Relaxed structures from a DFT study of the Rh adatom on Si-terminated MnP-type RhSi(001)

They can include metastable forms and reference structures, such as a clean host or a free molecule. Learned potentials proposed many of the starting structures, and made any amorphous part.

A slab (37 Rh and 36 Si atoms), relaxed in r2SCAN with the first 30 atoms held:
73
Lattice="9.2694 -5.5444 0 9.2694 5.5444 0 0 0 24" pbc="T T F"
Si 3.862 -1.019 6.5
Si 6.952 -1.019 6.5
Si 10.042 -1.019 6.5
Si 13.132 -1.019 6.5
Si 16.221 -1.019 6.5
Si 10.042 4.525 6.5
Rh 5.407 -2.761 7.429
Rh 8.497 -2.761 7.429
Rh 11.587 -2.761 7.429
Rh 5.407 2.784 7.429
Rh 8.497 2.784 7.429
Rh 11.587 2.784 7.429
Rh 2.317 0.012 8.035
Rh 5.407 0.011 8.035
Rh 8.497 0.011 8.035
Rh 11.587 0.012 8.035
Rh 14.677 0.012 8.035
Rh 17.766 0.011 8.035
Si 6.952 -3.791 8.964
Si 10.042 -3.791 8.964
Si 3.862 1.753 8.964
Si 6.952 1.753 8.964
Si 10.042 1.753 8.964
Si 13.132 1.753 8.964
Si 5.407 -1.753 9.689
Si 8.497 -1.753 9.689
Si 11.587 -1.753 9.689
Si 14.677 -1.753 9.689
Si 8.497 3.791 9.689
Si 11.587 3.791 9.689
Rh 0.746 -0.031 10.601
Rh 3.874 -0.03 10.63
Rh 10.023 -0.023 10.602
Rh 13.159 -0.024 10.608
Rh 6.954 -0.017 10.685
Rh 16.213 -0.008 10.675
Rh 13.17 -2.812 11.148
Rh 10.052 -2.795 11.17
Rh 6.943 2.747 11.207
Rh 10.021 2.743 11.179
Rh 13.117 2.752 11.169
Rh 6.954 -2.779 11.285
Si 2.284 1.035 12.101
Si 11.592 1.051 12.082
Si 8.523 -4.494 12.154
Si 5.419 0.98 12.203
Si 8.486 0.989 12.182
Si 14.657 1.073 12.159
Si 13.208 -1.062 12.795
Si 3.732 -1.042 12.814
Si 10.141 -1.026 12.757
Si 9.994 4.5 12.842
Si 16.162 -1.087 12.931
Si 7.011 -1.198 13.209
Rh 11.758 -2.701 13.627
Rh 11.466 2.789 13.709
Rh 8.839 -2.753 13.845
Rh 5.07 -2.748 13.818
Rh 8.525 2.717 13.82
Rh 5.432 2.762 13.826
Rh 17.69 -0.008 14.236
Rh 2.291 0.066 14.223
Rh 11.67 0.029 14.301
Rh 5.185 -0.023 14.366
Rh 14.537 0.065 14.367
Rh 8.822 -0.035 14.481
Si 6.958 -3.724 14.691
Si 6.965 1.327 14.887
Si 3.739 1.645 15.296
Si 10.164 1.733 15.267
Si 12.992 1.677 15.333
Si 10.384 -1.823 15.407
Rh 12.616 -1.831 16.036

A slab (37 Rh and 36 Si atoms), relaxed in r2SCAN with the first 30 atoms held:
73
Lattice="9.2694 -5.5444 0 9.2694 5.5444 0 0 0 24" pbc="T T F"
Si 3.862 -1.019 6.5
Si 6.952 -1.019 6.5
Si 10.042 -1.019 6.5
Si 13.132 -1.019 6.5
Si 16.221 -1.019 6.5
Si 10.042 4.525 6.5
Rh 5.407 -2.761 7.429
Rh 8.497 -2.761 7.429
Rh 11.587 -2.761 7.429
Rh 5.407 2.784 7.429
Rh 8.497 2.784 7.429
Rh 11.587 2.784 7.429
Rh 2.317 0.012 8.035
Rh 5.407 0.011 8.035
Rh 8.497 0.011 8.035
Rh 11.587 0.012 8.035
Rh 14.677 0.012 8.035
Rh 17.766 0.011 8.035
Si 6.952 -3.791 8.964
Si 10.042 -3.791 8.964
Si 3.862 1.753 8.964
Si 6.952 1.753 8.964
Si 10.042 1.753 8.964
Si 13.132 1.753 8.964
Si 5.407 -1.753 9.689
Si 8.497 -1.753 9.689
Si 11.587 -1.753 9.689
Si 14.677 -1.753 9.689
Si 8.497 3.791 9.689
Si 11.587 3.791 9.689
Rh 0.743 -0.034 10.597
Rh 3.893 -0.034 10.593
Rh 10.03 -0.028 10.61
Rh 13.143 -0.031 10.61
Rh 6.961 -0.008 10.679
Rh 16.214 -0.018 10.685
Rh 6.954 -2.794 11.217
Rh 10.001 -2.812 11.16
Rh 13.112 -2.805 11.158
Rh 10.083 2.745 11.166
Rh 13.149 2.736 11.176
Rh 6.951 2.765 11.281
Si 2.324 1.012 12.087
Si 11.586 1.03 12.125
Si 5.379 1.062 12.137
Si 8.531 1.068 12.138
Si 8.495 -4.546 12.186
Si 14.675 0.999 12.186
Si 9.999 -1.054 12.825
Si 13 -1.053 12.787
Si 3.878 -1.044 12.822
Si 10.192 4.51 12.779
Si 6.964 -1.064 12.962
Si 16.21 -1.176 13.157
Rh 11.433 -2.764 13.651
Rh 11.746 2.771 13.736
Rh 5.393 -2.762 13.82
Rh 8.513 -2.764 13.839
Rh 5.03 2.809 13.819
Rh 8.877 2.825 13.796
Rh 2.368 0.016 14.276
Rh 11.54 -0.001 14.312
Rh 17.999 -0.001 14.345
Rh 5.34 0.089 14.288
Rh 8.572 0.107 14.312
Rh 14.45 0.002 14.36
Si 6.954 1.887 14.551
Si 16.223 1.384 14.859
Si 10.147 -3.824 15.308
Si 13.022 1.631 15.292
Si 10.236 1.67 15.275
Si 3.618 1.784 15.326
Rh 2.259 0.979 16.859

A slab (48 Rh and 48 Si atoms), relaxed in r2SCAN with the first 40 atoms held:
96
Lattice="12.3592 0 0 6.1796 11.0889 0 0 0 24" pbc="T T F"
Si 3.862 4.525 6.5
Si 6.952 4.525 6.5
Si 10.042 4.525 6.5
Si 13.132 4.525 6.5
Si 6.952 10.07 6.5
Si 10.042 10.07 6.5
Si 13.132 10.07 6.5
Si 16.221 10.07 6.5
Rh 2.317 2.784 7.429
Rh 5.407 2.784 7.429
Rh 8.497 2.784 7.429
Rh 11.587 2.784 7.429
Rh 5.407 8.328 7.429
Rh 8.497 8.328 7.429
Rh 11.587 8.328 7.429
Rh 14.677 8.328 7.429
Rh 2.317 0.011 8.035
Rh 5.407 0.011 8.035
Rh 8.497 0.011 8.035
Rh 11.587 0.011 8.035
Rh 5.407 5.556 8.035
Rh 8.497 5.556 8.035
Rh 11.587 5.556 8.035
Rh 14.677 5.556 8.035
Si 3.862 1.753 8.964
Si 6.952 1.753 8.964
Si 10.042 1.753 8.964
Si 13.132 1.753 8.964
Si 6.952 7.298 8.964
Si 10.042 7.298 8.964
Si 13.132 7.298 8.964
Si 16.221 7.298 8.964
Si 2.317 3.791 9.689
Si 5.407 3.791 9.689
Si 8.497 3.791 9.689
Si 11.587 3.791 9.689
Si 5.407 9.336 9.689
Si 8.497 9.336 9.689
Si 11.587 9.336 9.689
Si 14.677 9.336 9.689
Rh 3.862 5.517 10.622
Rh 6.952 5.517 10.622
Rh 10.042 5.517 10.622
Rh 13.132 5.517 10.622
Rh 6.952 11.062 10.622
Rh 10.042 11.062 10.622
Rh 13.132 11.062 10.622
Rh 16.221 11.062 10.622
Rh 3.862 2.739 11.192
Rh 6.952 2.739 11.192
Rh 10.042 2.739 11.192
Rh 13.132 2.739 11.192
Rh 6.952 8.284 11.192
Rh 10.042 8.284 11.192
Rh 13.132 8.284 11.192
Rh 16.221 8.284 11.192
Si 2.317 1.027 12.143
Si 5.407 1.027 12.143
Si 8.497 1.027 12.143
Si 11.587 1.027 12.143
Si 5.407 6.572 12.143
Si 8.497 6.572 12.143
Si 11.587 6.572 12.143
Si 14.677 6.572 12.143
Si 3.862 4.49 12.846
Si 6.952 4.49 12.846
Si 10.042 4.49 12.846
Si 13.132 4.49 12.846
Si 6.952 10.035 12.846
Si 10.042 10.035 12.846
Si 13.132 10.035 12.846
Si 16.221 10.035 12.846
Rh 2.317 2.787 13.784
Rh 5.407 2.787 13.784
Rh 8.497 2.787 13.784
Rh 11.587 2.787 13.784
Rh 5.407 8.332 13.784
Rh 8.497 8.332 13.784
Rh 11.587 8.332 13.784
Rh 14.677 8.332 13.784
Rh 5.407 5.543 14.322
Rh 8.497 5.543 14.322
Rh 11.587 5.543 14.322
Rh 14.677 5.543 14.322
Rh 8.497 11.087 14.322
Rh 11.587 11.087 14.322
Rh 14.677 11.087 14.322
Rh 17.766 11.087 14.322
Si 3.862 1.588 15.115
Si 6.952 1.588 15.115
Si 10.042 1.588 15.115
Si 13.132 1.588 15.115
Si 6.952 7.133 15.115
Si 10.042 7.133 15.115
Si 13.132 7.133 15.115
Si 16.221 7.133 15.115

A slab (49 Rh and 48 Si atoms), relaxed in r2SCAN with the first 40 atoms held:
97
Lattice="12.3592 0 0 6.1796 11.0889 0 0 0 24" pbc="T T F"
Si 3.862 4.525 6.5
Si 6.952 4.525 6.5
Si 10.042 4.525 6.5
Si 13.132 4.525 6.5
Si 6.952 10.07 6.5
Si 10.042 10.07 6.5
Si 13.132 10.07 6.5
Si 16.221 10.07 6.5
Rh 2.317 2.784 7.429
Rh 5.407 2.784 7.429
Rh 8.497 2.784 7.429
Rh 11.587 2.784 7.429
Rh 5.407 8.328 7.429
Rh 8.497 8.328 7.429
Rh 11.587 8.328 7.429
Rh 14.677 8.328 7.429
Rh 2.317 0.011 8.035
Rh 5.407 0.011 8.035
Rh 8.497 0.011 8.035
Rh 11.587 0.011 8.035
Rh 5.407 5.556 8.035
Rh 8.497 5.556 8.035
Rh 11.587 5.556 8.035
Rh 14.677 5.556 8.035
Si 3.862 1.753 8.964
Si 6.952 1.753 8.964
Si 10.042 1.753 8.964
Si 13.132 1.753 8.964
Si 6.952 7.298 8.964
Si 10.042 7.298 8.964
Si 13.132 7.298 8.964
Si 16.221 7.298 8.964
Si 2.317 3.791 9.689
Si 5.407 3.791 9.689
Si 8.497 3.791 9.689
Si 11.587 3.791 9.689
Si 5.407 9.336 9.689
Si 8.497 9.336 9.689
Si 11.587 9.336 9.689
Si 14.677 9.336 9.689
Rh 3.875 5.507 10.641
Rh 6.955 5.487 10.639
Rh 10.027 5.514 10.63
Rh 13.129 5.564 10.623
Rh 6.968 11.063 10.562
Rh 10.044 11.061 10.63
Rh 16.203 11.052 10.61
Rh 13.136 11.066 10.715
Rh 3.857 2.742 11.207
Rh 6.953 2.715 11.223
Rh 10.037 2.743 11.182
Rh 13.146 2.784 11.171
Rh 6.949 8.249 11.156
Rh 9.984 8.287 11.168
Rh 16.275 8.271 11.163
Rh 13.136 8.324 11.263
Si 2.279 1.073 12.121
Si 11.618 1.055 12.063
Si 11.546 6.634 12.116
Si 14.711 6.616 12.123
Si 5.38 0.99 12.186
Si 8.536 1.001 12.195
Si 5.427 6.507 12.176
Si 8.48 6.525 12.173
Si 6.969 9.989 12.745
Si 13.115 4.588 12.783
Si 9.846 10.044 12.827
Si 16.381 10.016 12.791
Si 6.982 4.374 12.912
Si 3.796 4.496 12.905
Si 10.089 4.505 12.869
Si 13.156 9.942 13.174
Rh 11.606 2.871 13.653
Rh 2.251 2.872 13.784
Rh 5.532 8.274 13.768
Rh 8.365 8.286 13.767
Rh 15.035 8.341 13.771
Rh 11.223 8.364 13.77
Rh 5.286 2.725 13.863
Rh 8.659 2.735 13.886
Rh 11.706 0.029 14.157
Rh 2.166 0.07 14.239
Rh 5.436 5.458 14.339
Rh 8.509 5.484 14.346
Rh 8.822 0.019 14.364
Rh 11.619 5.647 14.4
Rh 14.593 5.634 14.41
Rh 11.326 11.08 14.354
Si 6.979 1.365 14.663
Si 13.121 7.547 14.659
Si 3.609 1.626 15.203
Si 4 7.098 15.177
Si 6.955 7.062 15.209
Si 9.905 7.15 15.21
Si 10.447 1.655 15.306
Si 13.071 3.976 15.334
Rh 12.831 1.823 15.851

A slab (49 Rh and 48 Si atoms), relaxed in r2SCAN with the first 40 atoms held:
97
Lattice="12.3592 0 0 6.1796 11.0889 0 0 0 24" pbc="T T F"
Si 3.862 4.525 6.5
Si 6.952 4.525 6.5
Si 10.042 4.525 6.5
Si 13.132 4.525 6.5
Si 6.952 10.07 6.5
Si 10.042 10.07 6.5
Si 13.132 10.07 6.5
Si 16.221 10.07 6.5
Rh 2.317 2.784 7.429
Rh 5.407 2.784 7.429
Rh 8.497 2.784 7.429
Rh 11.587 2.784 7.429
Rh 5.407 8.328 7.429
Rh 8.497 8.328 7.429
Rh 11.587 8.328 7.429
Rh 14.677 8.328 7.429
Rh 2.317 0.011 8.035
Rh 5.407 0.011 8.035
Rh 8.497 0.011 8.035
Rh 11.587 0.011 8.035
Rh 5.407 5.556 8.035
Rh 8.497 5.556 8.035
Rh 11.587 5.556 8.035
Rh 14.677 5.556 8.035
Si 3.862 1.753 8.964
Si 6.952 1.753 8.964
Si 10.042 1.753 8.964
Si 13.132 1.753 8.964
Si 6.952 7.298 8.964
Si 10.042 7.298 8.964
Si 13.132 7.298 8.964
Si 16.221 7.298 8.964
Si 2.317 3.791 9.689
Si 5.407 3.791 9.689
Si 8.497 3.791 9.689
Si 11.587 3.791 9.689
Si 5.407 9.336 9.689
Si 8.497 9.336 9.689
Si 11.587 9.336 9.689
Si 14.677 9.336 9.689
Rh 6.954 5.508 10.629
Rh 10.018 5.529 10.593
Rh 13.139 5.545 10.623
Rh 13.141 11.045 10.635
Rh 16.219 11.043 10.632
Rh 6.952 11.064 10.608
Rh 3.866 0.005 10.654
Rh 3.889 5.511 10.683
Rh 10.024 2.728 11.137
Rh 6.99 2.721 11.165
Rh 13.104 2.769 11.168
Rh 6.941 8.282 11.177
Rh 10.001 8.327 11.168
Rh 13.156 8.286 11.245
Rh 16.262 8.261 11.172
Rh 3.866 2.76 11.278
Si 5.46 1.022 12.15
Si 11.602 1.026 12.127
Si 2.261 1.09 12.134
Si 8.495 6.608 12.138
Si 11.539 6.642 12.082
Si 8.498 0.963 12.182
Si 5.422 6.496 12.207
Si 14.724 6.528 12.168
Si 7.119 4.453 12.801
Si 10.025 4.488 12.766
Si 13.013 4.557 12.773
Si 6.921 10.037 12.856
Si 16.3 9.99 12.852
Si 9.993 10.12 12.859
Si 13.164 9.877 13.021
Si 3.809 4.362 13.186
Rh 11.462 2.854 13.637
Rh 5.741 2.764 13.797
Rh 8.603 2.757 13.769
Rh 1.97 2.851 13.84
Rh 5.541 8.245 13.81
Rh 15.012 8.243 13.783
Rh 8.4 8.345 13.762
Rh 11.24 8.366 13.76
Rh 11.526 0.033 14.244
Rh 2.306 0.058 14.229
Rh 5.453 0.053 14.321
Rh 11.461 5.633 14.306
Rh 14.771 11.057 14.345
Rh 5.677 5.445 14.363
Rh 8.62 5.517 14.357
Rh 14.37 5.561 14.475
Si 3.83 1.851 14.65
Si 13.071 7.506 14.707
Si 3.959 6.806 14.985
Si 7.117 1.559 15.227
Si 7.085 7.122 15.226
Si 10.113 1.638 15.289
Si 9.907 7.225 15.295
Si 12.779 3.828 15.408
Rh 10.528 3.722 16.013

A slab (49 Rh and 48 Si atoms), relaxed in r2SCAN with the first 40 atoms held:
97
Lattice="12.3592 0 0 6.1796 11.0889 0 0 0 24" pbc="T T F"
Si 3.862 4.525 6.5
Si 6.952 4.525 6.5
Si 10.042 4.525 6.5
Si 13.132 4.525 6.5
Si 6.952 10.07 6.5
Si 10.042 10.07 6.5
Si 13.132 10.07 6.5
Si 16.221 10.07 6.5
Rh 2.317 2.784 7.429
Rh 5.407 2.784 7.429
Rh 8.497 2.784 7.429
Rh 11.587 2.784 7.429
Rh 5.407 8.328 7.429
Rh 8.497 8.328 7.429
Rh 11.587 8.328 7.429
Rh 14.677 8.328 7.429
Rh 2.317 0.011 8.035
Rh 5.407 0.011 8.035
Rh 8.497 0.011 8.035
Rh 11.587 0.011 8.035
Rh 5.407 5.556 8.035
Rh 8.497 5.556 8.035
Rh 11.587 5.556 8.035
Rh 14.677 5.556 8.035
Si 3.862 1.753 8.964
Si 6.952 1.753 8.964
Si 10.042 1.753 8.964
Si 13.132 1.753 8.964
Si 6.952 7.298 8.964
Si 10.042 7.298 8.964
Si 13.132 7.298 8.964
Si 16.221 7.298 8.964
Si 2.317 3.791 9.689
Si 5.407 3.791 9.689
Si 8.497 3.791 9.689
Si 11.587 3.791 9.689
Si 5.407 9.336 9.689
Si 8.497 9.336 9.689
Si 11.587 9.336 9.689
Si 14.677 9.336 9.689
Rh 3.882 5.515 10.606
Rh 6.952 5.523 10.596
Rh 10.022 5.515 10.606
Rh 13.132 11.039 10.621
Rh 10.039 11.055 10.633
Rh 16.224 11.055 10.633
Rh 0.772 0.007 10.652
Rh 13.132 5.527 10.68
Rh 3.895 2.728 11.171
Rh 6.952 2.721 11.164
Rh 10.009 2.728 11.171
Rh 13.132 2.78 11.249
Rh 6.952 8.322 11.187
Rh 10.041 8.286 11.199
Rh 13.132 8.265 11.195
Rh 16.223 8.286 11.199
Si 5.432 6.615 12.116
Si 8.472 6.615 12.116
Si 5.423 0.99 12.153
Si 8.481 0.99 12.153
Si 2.334 1.073 12.158
Si 11.57 1.073 12.158
Si 11.561 6.551 12.15
Si 14.702 6.551 12.15
Si 4.027 4.479 12.782
Si 6.952 4.464 12.797
Si 9.878 4.479 12.782
Si 10.044 10.033 12.871
Si 13.132 9.951 12.871
Si 16.219 10.032 12.871
Si 6.952 10.101 12.864
Si 13.131 4.471 13.035
Rh 2.606 2.834 13.779
Rh 5.509 2.755 13.767
Rh 8.395 2.755 13.767
Rh 11.298 2.834 13.779
Rh 11.546 8.267 13.829
Rh 14.717 8.266 13.829
Rh 5.451 8.388 13.759
Rh 8.453 8.388 13.759
Rh 2.317 0.073 14.343
Rh 11.587 0.073 14.343
Rh 11.276 5.535 14.328
Rh 14.987 5.534 14.328
Rh 5.515 5.601 14.288
Rh 8.389 5.601 14.288
Rh 11.617 11.044 14.33
Rh 14.647 11.044 14.33
Si 13.132 6.806 14.95
Si 13.132 1.762 15.011
Si 3.966 1.582 15.169
Si 6.952 1.563 15.211
Si 9.939 1.583 15.169
Si 6.952 7.239 15.229
Si 9.914 7.214 15.188
Si 16.349 7.214 15.188
Rh 13.131 3.986 15.447

A slab (49 Rh and 48 Si atoms), relaxed in r2SCAN with the first 40 atoms held:
97
Lattice="12.3592 0 0 6.1796 11.0889 0 0 0 24" pbc="T T F"
Si 3.862 4.525 6.5
Si 6.952 4.525 6.5
Si 10.042 4.525 6.5
Si 13.132 4.525 6.5
Si 6.952 10.07 6.5
Si 10.042 10.07 6.5
Si 13.132 10.07 6.5
Si 16.221 10.07 6.5
Rh 2.317 2.784 7.429
Rh 5.407 2.784 7.429
Rh 8.497 2.784 7.429
Rh 11.587 2.784 7.429
Rh 5.407 8.328 7.429
Rh 8.497 8.328 7.429
Rh 11.587 8.328 7.429
Rh 14.677 8.328 7.429
Rh 2.317 0.011 8.035
Rh 5.407 0.011 8.035
Rh 8.497 0.011 8.035
Rh 11.587 0.011 8.035
Rh 5.407 5.556 8.035
Rh 8.497 5.556 8.035
Rh 11.587 5.556 8.035
Rh 14.677 5.556 8.035
Si 3.862 1.753 8.964
Si 6.952 1.753 8.964
Si 10.042 1.753 8.964
Si 13.132 1.753 8.964
Si 6.952 7.298 8.964
Si 10.042 7.298 8.964
Si 13.132 7.298 8.964
Si 16.221 7.298 8.964
Si 2.317 3.791 9.689
Si 5.407 3.791 9.689
Si 8.497 3.791 9.689
Si 11.587 3.791 9.689
Si 5.407 9.336 9.689
Si 8.497 9.336 9.689
Si 11.587 9.336 9.689
Si 14.677 9.336 9.689
Rh 3.872 5.513 10.627
Rh 6.954 5.499 10.63
Rh 10.026 5.517 10.629
Rh 6.965 11.064 10.6
Rh 10.028 11.057 10.622
Rh 16.224 11.055 10.619
Rh 13.138 5.563 10.654
Rh 13.128 11.066 10.692
Rh 3.867 2.739 11.188
Rh 6.944 2.72 11.196
Rh 10.028 2.743 11.169
Rh 13.149 2.782 11.159
Rh 6.953 8.268 11.169
Rh 9.988 8.282 11.167
Rh 16.264 8.281 11.169
Rh 13.143 8.322 11.269
Si 2.298 1.069 12.128
Si 11.608 1.052 12.08
Si 11.557 6.606 12.128
Si 14.713 6.617 12.142
Si 5.383 0.975 12.169
Si 8.514 0.984 12.168
Si 5.423 6.542 12.157
Si 8.479 6.548 12.171
Si 10.035 4.503 12.847
Si 6.971 10.016 12.809
Si 9.85 10.03 12.823
Si 16.382 10.026 12.81
Si 6.959 4.41 12.872
Si 3.854 4.489 12.854
Si 13.145 4.564 12.865
Si 13.149 9.964 13.164
Rh 11.629 2.87 13.585
Rh 2.287 2.845 13.744
Rh 5.32 2.732 13.816
Rh 8.551 2.741 13.801
Rh 5.522 8.309 13.762
Rh 8.381 8.303 13.79
Rh 11.256 8.328 13.759
Rh 15.006 8.353 13.798
Rh 2.182 0.102 14.33
Rh 11.694 0.08 14.273
Rh 5.434 5.498 14.319
Rh 8.469 5.5 14.343
Rh 14.717 5.624 14.336
Rh 11.313 11.066 14.348
Rh 8.817 0.034 14.366
Rh 11.555 5.573 14.396
Si 6.957 1.332 14.737
Si 13.119 7.378 14.661
Si 3.713 1.676 15.193
Si 10.238 1.786 15.241
Si 4.009 7.136 15.212
Si 6.941 7.098 15.22
Si 9.939 7.111 15.213
Si 13.083 1.793 15.29
Rh 11.642 3.264 16.194

A slab (49 Rh and 48 Si atoms), relaxed in r2SCAN with the first 40 atoms held:
97
Lattice="12.3592 0 0 6.1796 11.0889 0 0 0 24" pbc="T T F"
Si 3.862 4.525 6.5
Si 6.952 4.525 6.5
Si 10.042 4.525 6.5
Si 13.132 4.525 6.5
Si 6.952 10.07 6.5
Si 10.042 10.07 6.5
Si 13.132 10.07 6.5
Si 16.221 10.07 6.5
Rh 2.317 2.784 7.429
Rh 5.407 2.784 7.429
Rh 8.497 2.784 7.429
Rh 11.587 2.784 7.429
Rh 5.407 8.328 7.429
Rh 8.497 8.328 7.429
Rh 11.587 8.328 7.429
Rh 14.677 8.328 7.429
Rh 2.317 0.011 8.035
Rh 5.407 0.011 8.035
Rh 8.497 0.011 8.035
Rh 11.587 0.011 8.035
Rh 5.407 5.556 8.035
Rh 8.497 5.556 8.035
Rh 11.587 5.556 8.035
Rh 14.677 5.556 8.035
Si 3.862 1.753 8.964
Si 6.952 1.753 8.964
Si 10.042 1.753 8.964
Si 13.132 1.753 8.964
Si 6.952 7.298 8.964
Si 10.042 7.298 8.964
Si 13.132 7.298 8.964
Si 16.221 7.298 8.964
Si 2.317 3.791 9.689
Si 5.407 3.791 9.689
Si 8.497 3.791 9.689
Si 11.587 3.791 9.689
Si 5.407 9.336 9.689
Si 8.497 9.336 9.689
Si 11.587 9.336 9.689
Si 14.677 9.336 9.689
Rh 6.962 5.513 10.627
Rh 10.044 5.498 10.63
Rh 13.117 5.517 10.629
Rh 6.954 11.054 10.619
Rh 10.055 11.063 10.599
Rh 13.118 11.057 10.622
Rh 3.868 5.563 10.653
Rh 16.218 11.066 10.692
Rh 6.956 2.739 11.188
Rh 10.033 2.72 11.196
Rh 13.118 2.743 11.169
Rh 3.879 2.782 11.159
Rh 6.994 8.281 11.169
Rh 10.043 8.268 11.169
Rh 13.077 8.282 11.167
Rh 16.232 8.322 11.268
Si 2.338 1.051 12.08
Si 5.388 1.069 12.128
Si 5.443 6.616 12.142
Si 14.647 6.606 12.128
Si 8.473 0.976 12.168
Si 11.604 0.985 12.168
Si 8.512 6.542 12.157
Si 11.569 6.548 12.171
Si 13.125 4.503 12.847
Si 7.112 10.026 12.809
Si 10.06 10.015 12.809
Si 12.94 10.03 12.823
Si 10.049 4.41 12.874
Si 6.943 4.488 12.854
Si 3.876 4.564 12.864
Si 16.238 9.964 13.165
Rh 2.361 2.869 13.585
Rh 5.375 2.845 13.745
Rh 8.407 2.732 13.816
Rh 11.643 2.741 13.802
Rh 8.611 8.309 13.762
Rh 11.471 8.302 13.79
Rh 14.347 8.328 13.759
Rh 5.735 8.353 13.798
Rh 2.424 0.08 14.273
Rh 5.271 0.101 14.329
Rh 8.523 5.498 14.32
Rh 11.56 5.499 14.344
Rh 5.446 5.624 14.336
Rh 14.402 11.067 14.347
Rh 11.908 0.034 14.365
Rh 14.646 5.573 14.396
Si 10.046 1.333 14.734
Si 16.208 7.377 14.665
Si 6.801 1.675 15.195
Si 13.329 1.784 15.241
Si 7.097 7.136 15.212
Si 10.031 7.097 15.219
Si 13.03 7.111 15.212
Si 3.812 1.791 15.291
Rh 2.371 3.264 16.194

A slab (49 Rh and 48 Si atoms), relaxed in r2SCAN with the first 40 atoms held:
97
Lattice="12.3592 0 0 6.1796 11.0889 0 0 0 24" pbc="T T F"
Si 3.862 4.525 6.5
Si 6.952 4.525 6.5
Si 10.042 4.525 6.5
Si 13.132 4.525 6.5
Si 6.952 10.07 6.5
Si 10.042 10.07 6.5
Si 13.132 10.07 6.5
Si 16.221 10.07 6.5
Rh 2.317 2.784 7.429
Rh 5.407 2.784 7.429
Rh 8.497 2.784 7.429
Rh 11.587 2.784 7.429
Rh 5.407 8.328 7.429
Rh 8.497 8.328 7.429
Rh 11.587 8.328 7.429
Rh 14.677 8.328 7.429
Rh 2.317 0.011 8.035
Rh 5.407 0.011 8.035
Rh 8.497 0.011 8.035
Rh 11.587 0.011 8.035
Rh 5.407 5.556 8.035
Rh 8.497 5.556 8.035
Rh 11.587 5.556 8.035
Rh 14.677 5.556 8.035
Si 3.862 1.753 8.964
Si 6.952 1.753 8.964
Si 10.042 1.753 8.964
Si 13.132 1.753 8.964
Si 6.952 7.298 8.964
Si 10.042 7.298 8.964
Si 13.132 7.298 8.964
Si 16.221 7.298 8.964
Si 2.317 3.791 9.689
Si 5.407 3.791 9.689
Si 8.497 3.791 9.689
Si 11.587 3.791 9.689
Si 5.407 9.336 9.689
Si 8.497 9.336 9.689
Si 11.587 9.336 9.689
Si 14.677 9.336 9.689
Rh 3.877 5.525 10.585
Rh 6.94 5.517 10.626
Rh 13.131 5.51 10.601
Rh 10.045 11.038 10.624
Rh 6.965 11.052 10.628
Rh 13.116 11.058 10.622
Rh 10.041 0.015 10.655
Rh 10.037 5.518 10.687
Rh 3.858 2.727 11.163
Rh 6.899 2.742 11.167
Rh 13.187 2.732 11.165
Rh 6.945 8.281 11.198
Rh 10.047 8.259 11.208
Rh 13.121 8.282 11.175
Rh 16.234 8.327 11.175
Rh 10.044 2.774 11.271
Si 8.456 1.073 12.122
Si 11.626 1.066 12.126
Si 5.378 6.615 12.133
Si 14.696 6.596 12.092
Si 2.339 0.99 12.161
Si 5.387 1.007 12.158
Si 8.48 6.519 12.17
Si 11.609 6.521 12.168
Si 3.84 4.494 12.794
Si 6.777 4.503 12.815
Si 13.312 4.495 12.79
Si 13.129 10.037 12.845
Si 10.056 9.948 12.876
Si 6.945 10.028 12.864
Si 16.213 10.104 12.883
Si 10.052 4.393 13.149
Rh 14.706 8.396 13.67
Rh 2.446 2.744 13.761
Rh 5.278 2.777 13.761
Rh 8.139 2.82 13.779
Rh 11.947 2.812 13.775
Rh 8.401 8.271 13.815
Rh 11.702 8.286 13.819
Rh 5.335 8.385 13.786
Rh 8.432 0.105 14.312
Rh 11.629 0.088 14.314
Rh 8.263 5.525 14.349
Rh 11.86 5.542 14.341
Rh 5.283 5.611 14.314
Rh 14.757 5.602 14.27
Rh 8.536 11.029 14.328
Rh 11.566 11.055 14.323
Si 10.04 1.883 14.576
Si 10.061 6.926 14.761
Si 0.937 1.595 15.203
Si 3.864 1.557 15.224
Si 6.789 1.623 15.218
Si 6.808 7.195 15.184
Si 13.291 7.29 15.268
Si 16.186 7.319 15.274
Rh 14.745 6.686 16.811
